Relaxed structures from a DFT study of a free-standing (210) film of 6 cation layers cut from brookite (Pbca) TiO2; indexed on a 9.2 × 5.4 × 5.1 Å cell, bare

They can include metastable forms, forms that only their symmetry keeps from distorting, and reference structures, such as a clean host or a free molecule. Many lattices were held, and may come from another functional. Learned potentials proposed many of the starting structures, and made any amorphous part.

A film (96 O and 48 Ti atoms), relaxed in r2SCAN+rVV10:
144
Lattice="5.1229 0 0 0 14.229 0 0 0 33.8" pbc="T T F"
O 2.832 0.768 6.986
O 1.727 4.249 7.042
O 4.849 7.882 6.986
O 0.83 11.363 7.042
O 4.206 3.344 7.568
O 3.475 10.459 7.568
O 2.403 6.819 7.736
O 0.155 13.933 7.736
Ti 4.29 1.436 7.807
Ti 3.391 8.55 7.808
Ti 3.141 4.989 7.862
Ti 4.539 12.104 7.862
O 4.946 5.623 8.404
O 2.735 12.738 8.403
Ti 1.863 0.214 8.484
O 0.956 1.974 8.545
Ti 0.708 3.826 8.525
Ti 0.695 7.328 8.483
O 1.601 9.088 8.544
Ti 1.85 10.94 8.524
O 3.491 1.171 9.366
O 2.38 4.499 9.42
O 4.19 8.286 9.366
O 0.178 11.614 9.42
O 4.94 3.751 10.424
O 2.741 10.866 10.423
O 1.607 0.011 10.479
O 0.951 7.125 10.479
Ti 3.208 0.859 11.25
Ti 3.349 4.38 11.185
O 3.526 6.256 11.198
Ti 4.473 7.974 11.25
Ti 4.332 11.495 11.184
O 4.155 13.371 11.199
O 2.386 2.61 11.408
O 0.172 9.725 11.408
O 4.911 1.453 11.917
O 2.77 8.567 11.917
Ti 0.711 3.132 12.119
O 1.619 4.903 12.109
Ti 1.852 6.73 12.124
Ti 1.847 10.247 12.119
O 0.939 12.018 12.109
Ti 0.706 13.844 12.124
O 4.19 4.072 12.833
O 3.492 11.186 12.833
O 2.358 0.289 12.89
O 0.2 7.404 12.889
O 2.75 6.703 13.924
O 4.932 13.817 13.924
O 0.944 2.932 13.99
O 1.614 10.046 13.99
Ti 3.301 0.236 14.621
Ti 4.381 7.35 14.621
O 3.506 2.087 14.696
Ti 4.436 3.84 14.696
O 4.175 9.202 14.696
Ti 3.245 10.954 14.696
O 0.184 5.545 14.903
O 2.375 12.66 14.903
O 2.754 4.392 15.405
O 4.927 11.507 15.406
O 1.613 0.731 15.61
Ti 1.864 6.089 15.627
O 0.945 7.846 15.61
Ti 0.695 13.203 15.627
Ti 1.845 2.562 15.68
Ti 0.714 9.676 15.68
O 3.504 7.007 16.317
O 4.178 14.121 16.317
O 0.186 3.231 16.38
O 2.373 10.345 16.38
O 2.747 2.535 17.42
O 4.935 9.65 17.42
O 1.617 5.874 17.483
O 0.942 12.988 17.484
Ti 4.407 3.204 18.12
Ti 3.275 10.319 18.12
O 4.175 5.035 18.19
Ti 3.257 6.792 18.172
O 3.507 12.149 18.19
Ti 4.425 13.907 18.173
O 0.193 1.374 18.394
O 2.366 8.488 18.394
O 2.745 0.221 18.897
O 4.937 7.335 18.897
Ti 1.875 1.926 19.104
O 0.945 3.679 19.104
Ti 0.684 9.04 19.104
O 1.614 10.793 19.104
Ti 0.74 5.53 19.179
Ti 1.819 12.644 19.179
O 3.506 2.834 19.811
O 4.176 9.949 19.811
O 2.37 6.178 19.877
O 0.189 13.292 19.877
O 4.919 5.476 20.91
O 2.763 12.591 20.91
O 1.629 1.694 20.967
O 0.93 8.808 20.967
O 4.181 0.862 21.691
Ti 3.273 2.632 21.681
Ti 3.268 6.15 21.676
O 3.501 7.977 21.691
Ti 4.409 9.747 21.681
Ti 4.415 13.264 21.676
O 2.35 4.313 21.883
O 0.209 11.427 21.883
O 4.948 3.155 22.392
O 2.735 10.269 22.392
Ti 0.789 1.384 22.615
Ti 0.647 4.906 22.55
O 1.594 6.623 22.602
Ti 1.77 8.499 22.615
Ti 1.912 12.02 22.55
O 0.965 13.738 22.602
O 4.169 5.754 23.321
O 3.513 12.868 23.321
O 2.38 2.014 23.377
O 0.18 9.129 23.377
O 4.942 1.265 24.38
O 0.93 4.593 24.434
O 2.74 8.38 24.38
O 1.629 11.707 24.434
Ti 3.27 1.94 25.276
O 3.519 3.791 25.256
Ti 4.424 5.551 25.316
Ti 4.412 9.054 25.276
O 4.164 10.905 25.257
Ti 3.258 12.665 25.316
O 2.385 0.141 25.397
O 0.174 7.256 25.397
Ti 0.581 0.775 25.938
Ti 1.979 7.89 25.938
Ti 1.728 4.329 25.992
Ti 0.831 11.444 25.992
O 2.717 6.06 26.064
O 4.965 13.175 26.064
O 1.645 2.42 26.232
O 0.914 9.535 26.232
O 4.29 1.516 26.758
O 0.271 4.997 26.814
O 3.393 8.63 26.758
O 2.289 12.112 26.814
